Relaxed crystal structures

Mg3Si2O5(OH)4 (P31m), relaxed in r2SCAN+rVV10:
{"group": "P31m", "cell": {"a": 5.302, "c": 7.216}, "sites": [["Mg", "3c", 0.3316, 0, 0], ["H", "1a", 0, 0, 0.2891], ["H", "3c", 0.6527, 0, 0.7329], ["Si", "2b", "1/3", "2/3", 0.3837], ["O", "1a", 0, 0, 0.1562], ["O", "2b", "1/3", "2/3", 0.1629], ["O", "3c", 0.5076, 0, 0.4675], ["O", "3c", 0.6656, 0, 0.8657]]}

Mg3Si2O5(OH)4 (P31m), relaxed in r2SCAN:
{"group": "P31m", "cell": {"a": 5.314, "c": 7.298}, "sites": [["Mg", "3c", 0.3317, 0, 0], ["H", "1a", 0, 0, 0.2842], ["H", "3c", 0.653, 0, 0.7356], ["Si", "2b", "1/3", "2/3", 0.3803], ["O", "1a", 0, 0, 0.153], ["O", "2b", "1/3", "2/3", 0.1617], ["O", "3c", 0.5076, 0, 0.4626], ["O", "3c", 0.6652, 0, 0.8668]]}

Al(OH)3 (P212121), relaxed in r2SCAN+rVV10:
{"group": "P2_12_12_1", "cell": {"a": 5.03, "b": 5.1, "c": 7.212}, "sites": [["Al", "4a", 0.2478, -0.0001, 0.4995], ["O", "4a", 0.0713, 0.3174, 0.4363], ["O", "4a", 0.0835, 0.3204, 0.0582], ["O", "4a", 0.1329, 0.0366, 0.75], ["H", "4a", 0.0352, 0.2017, 0.753], ["H", "4a", 0.0794, 0.3307, 0.2998], ["H", "4a", 0.2129, 0.4571, 0.0219]]}

Al2O3 (R-3c), relaxed in r2SCAN+rVV10:
{"group": "R-3c", "cell": {"a": 4.753, "c": 12.972}, "sites": [["Al", "12c", 0, 0, 0.3519], ["O", "18e", 0.3064, 0, 0.25]]}
